Relaxed structures: InAs0.1875P0.8125/In0.75Al0.25P on InP(001)

Each layer is strained to the substrate's lattice, and an alloy is one quasirandom cell.

A superlattice of the two layers (Al5As5In43P43), relaxed in r2SCAN:
96
Lattice="8.3226 0 0 0 8.3226 0 0 0 34.8443" pbc="T T T"
In 8.286 8.317 0.737
In 0.008 4.166 0.811
In 4.154 4.175 0.803
In 4.197 8.309 0.758
P 2.087 4.175 2.285
P 6.238 4.174 2.258
As 2.078 8.31 2.27
P 6.244 8.308 2.261
In 6.206 2.087 3.706
In 2.122 2.118 3.767
In 2.079 6.205 3.81
In 6.243 6.233 3.752
P 4.183 2.095 5.247
P 4.18 6.228 5.249
As 8.306 2.094 5.251
P 8.304 6.224 5.253
In 4.205 -0.001 6.696
In 4.172 4.162 6.745
In 8.28 8.28 6.737
In 8.316 4.199 6.786
P 2.091 4.167 8.231
P 6.234 4.167 8.235
As 2.091 8.318 8.228
P 6.232 8.317 8.233
In 2.079 2.12 9.742
In 6.244 2.085 9.695
In 6.238 6.237 9.703
In 2.084 6.205 9.75
P 4.177 2.093 11.186
P 8.307 2.087 11.195
P 4.177 6.231 11.184
P 8.307 6.237 11.196
In 4.201 8.317 12.628
In 8.281 0.002 12.663
In 4.174 4.168 12.663
In 8.311 4.161 12.675
P 2.087 4.173 14.119
P 6.237 4.17 14.142
As 2.101 8.313 14.167
P 6.219 8.314 14.17
In 2.147 2.145 15.636
In 6.18 2.098 15.607
In 6.221 6.223 15.644
In 2.101 6.18 15.677
As 8.319 2.085 17.1
P 8.315 6.234 17.097
P 4.17 2.198 17.177
P 4.17 6.127 17.165
Al 4.167 4.17 18.543
In 4.158 8.318 18.508
In 8.316 4.203 18.611
In 0.005 8.279 18.598
P 2.214 4.181 19.927
P 6.107 4.173 19.929
P 2.117 8.302 20.015
P 6.207 8.31 19.999
In 2.149 2.099 21.414
In 6.174 2.095 21.413
In 6.168 6.226 21.445
In 2.161 6.222 21.476
P 8.321 2.09 22.766
P 8.308 6.234 22.817
P 4.163 2.08 22.991
P 4.187 6.242 23.055
In 8.297 0.022 24.246
In 8.296 4.14 24.242
Al 4.178 0.024 24.268
Al 4.179 4.137 24.259
P 2.18 4.158 25.534
P 2.188 0.003 25.564
P 6.135 4.055 25.629
P 6.124 0.105 25.657
In 2.136 2.096 27.009
Al 6.184 2.098 27.008
In 2.142 6.226 27.005
In 6.183 6.226 27.004
P 8.219 2.08 28.276
P 0.001 6.245 28.37
P 4.267 2.182 28.451
P 4.163 6.143 28.547
In 4.182 0.024 29.848
In 8.3 0.027 29.794
Al 4.179 4.14 29.838
In 8.306 4.137 29.786
P 2.173 4.135 31.152
P 6.151 4.154 31.181
P 2.065 0.021 31.251
P 6.257 0.005 31.299
In 2.093 2.104 32.702
In 6.231 2.116 32.707
In 2.09 6.216 32.654
In 6.237 6.205 32.689
P 0.008 6.211 34.134
P 4.156 6.228 34.143
P 0 2.111 34.157
P 4.163 2.094 34.182
